Relaxed crystal structures

SrCd2Sb2 (P-3m1), relaxed in PBE:
{"group": "P-3m1", "cell": {"a": 4.791, "c": 7.893}, "sites": [["Sr", "1a", 0, 0, 0], ["Cd", "2d", "1/3", "2/3", 0.368], ["Sb", "2d", "1/3", "2/3", 0.7502]]}

SrCuSb (P63/mmc), relaxed in PBE:
{"group": "P6_3/mmc", "cell": {"a": 4.539, "c": 8.921}, "sites": [["Sr", "2a", 0, 0, 0], ["Cu", "2c", "1/3", "2/3", 0.25], ["Sb", "2d", "1/3", "2/3", 0.75]]}

BaCuSb (P63/mmc), relaxed in PBE:
{"group": "P6_3/mmc", "cell": {"a": 4.62, "c": 9.602}, "sites": [["Ba", "2a", 0, 0, 0], ["Cu", "2c", "1/3", "2/3", 0.25], ["Sb", "2d", "1/3", "2/3", 0.75]]}

BaZnSb2 (I4/mmm), relaxed in PBE:
{"group": "I4/mmm", "cell": {"a": 4.498, "c": 24.235}, "sites": [["Ba", "4e", 0, 0, 0.1164], ["Zn", "4d", 0, 0.5, 0.25], ["Sb", "4c", 0, 0.5, 0], ["Sb", "4e", 0, 0, 0.3176]]}

CsTi3Sb5 (P6/mmm), relaxed in PBE:
{"group": "P6/mmm", "cell": {"a": 5.679, "c": 9.82}, "sites": [["Cs", "1a", 0, 0, 0], ["Ti", "3g", 0.5, 0, 0.5], ["Sb", "1b", 0, 0, 0.5], ["Sb", "4h", "1/3", "2/3", 0.7407]]}

CsNb3Sb5 (P6/mmm), relaxed in PBE:
{"group": "P6/mmm", "cell": {"a": 5.798, "c": 9.746}, "sites": [["Cs", "1a", 0, 0, 0], ["Nb", "3g", 0.5, 0, 0.5], ["Sb", "1b", 0, 0, 0.5], ["Sb", "4h", "1/3", "2/3", 0.7442]]}

CsMn2Sb2 (I4/mmm), relaxed in PBE:
{"group": "I4/mmm", "cell": {"a": 4.545, "c": 14.818}, "sites": [["Cs", "2a", 0, 0, 0], ["Mn", "4d", 0, 0.5, 0.25], ["Sb", "4e", 0, 0, 0.3464]]}

CsMnSb (P4/nmm), relaxed in PBE:
{"group": "P4/nmm", "origin": 2, "cell": {"a": 4.702, "c": 9.473}, "sites": [["Mn", "2a", 0.75, 0.25, 0], ["Sb", "2c", 0.25, 0.25, 0.1565], ["Cs", "2c", 0.25, 0.25, 0.6611]]}

KZnSb (P63/mmc), relaxed in PBE:
{"group": "P6_3/mmc", "cell": {"a": 4.574, "c": 10.727}, "sites": [["K", "2a", 0, 0, 0], ["Zn", "2c", "1/3", "2/3", 0.25], ["Sb", "2d", "1/3", "2/3", 0.75]]}

K2CuAlSb2 (Pmma), no spin, relaxed in PBE:
{"group": "Pmma", "cell": {"a": 10.834, "b": 4.53, "c": 7.825}, "sites": [["K", "2a", 0, 0, 0], ["K", "2d", 0, 0.5, 0.5], ["Cu", "2e", 0.25, 0, 0.3233], ["Al", "2f", 0.25, 0.5, 0.844], ["Sb", "2e", 0.25, 0, 0.6554], ["Sb", "2f", 0.25, 0.5, 0.1766]]}

LiBaSb (P63/mmc), relaxed in PBE:
{"group": "P6_3/mmc", "cell": {"a": 4.926, "c": 9.17}, "sites": [["Ba", "2a", 0, 0, 0], ["Li", "2c", "1/3", "2/3", 0.25], ["Sb", "2d", "1/3", "2/3", 0.75]]}
